Relaxed crystal structures

V2TeSeI2 (Imm2), relaxed in r2SCAN+rVV10:
{"group": "Imm2", "cell": {"a": 7.662, "b": 7.813, "c": 10.918}, "sites": [["V", "4c", 0.2074, 0, 0], ["V", "4d", 0, 0.2231, 0.2243], ["Te", "4c", 0.2612, 0, 0.2466], ["Se", "4d", 0, 0.2419, 0.996], ["I", "4c", 0.2543, 0, 0.7412], ["I", "4d", 0, 0.2597, 0.4865]]}

VOF (Pmn21), relaxed in r2SCANh:
{"group": "Pmn2_1", "cell": {"a": 3.085, "b": 4.588, "c": 4.608}, "sites": [["V", "2a", 0, 0.2874, 0], ["O", "2a", 0, 0.5484, 0.3058], ["F", "2a", 0, 0.949, 0.7023]]}

MnVO3 (P-1), relaxed in r2SCAN+rVV10:
{"group": "P-1", "cell": {"a": 5.459, "b": 5.435, "c": 5.533, "alpha": 54.24, "beta": 55.43, "gamma": 55.43}, "sites": [["Mn", "2i", 0.3652, 0.357, 0.3576], ["V", "2i", 0.1569, 0.1451, 0.1485], ["O", "2i", 0.5633, 0.9482, 0.2229], ["O", "2i", 0.2213, 0.5499, 0.9671], ["O", "2i", 0.9415, 0.2174, 0.5721]]}

MnVO3 (Cc), relaxed in r2SCAN+rVV10:
{"group": "Cc", "cell": {"a": 9.557, "b": 5.012, "c": 5.4, "beta": 128.69}, "sites": [["Mn", "4a", 0.283, 0.2528, 0.717], ["V", "4a", -0.0057, 0.2498, 0.0159], ["O", "4a", 0.2315, 0.1092, 0.2999], ["O", "4a", 0.903, 0.0476, 0.6309], ["O", "4a", 0.0381, 0.5683, 0.8977]]}

VOF (Pna21), relaxed in r2SCAN+rVV10:
{"group": "Pna2_1", "cell": {"a": 5.118, "b": 5.522, "c": 4.502}, "sites": [["V", "4a", 0.2841, 0.898, 0.99], ["O", "4a", 0.3996, 0.1311, 0.2891], ["F", "4a", 0.0624, 0.1334, 0.7486]]}

CrVO2F (Cc), relaxed in r2SCAN+rVV10:
{"group": "Cc", "cell": {"a": 10.061, "b": 5.006, "c": 5.472, "beta": 130.29}, "sites": [["Cr", "4a", 0.283, 0.2411, 0.717], ["V", "4a", 0.9685, 0.2256, 0.0165], ["O", "4a", 0.2258, 0.0905, 0.32], ["O", "4a", 0.8725, 0.0558, 0.6141], ["F", "4a", 0.0404, 0.5921, 0.9464]]}

VOF (P213), relaxed in r2SCAN+rVV10:
{"group": "P2_13", "cell": {"a": 4.895}, "sites": [["V", "4a", 0.9806, 0.9806, 0.9806], ["O", "4a", 0.3477, 0.3477, 0.3477], ["F", "4a", 0.6552, 0.6552, 0.6552]]}

VOF (Pna21), relaxed in r2SCANh:
{"group": "Pna2_1", "cell": {"a": 5.107, "b": 5.547, "c": 4.533}, "sites": [["V", "4a", 0.2838, 0.8995, 0.99], ["O", "4a", 0.4, 0.1305, 0.288], ["F", "4a", 0.0639, 0.133, 0.7432]]}
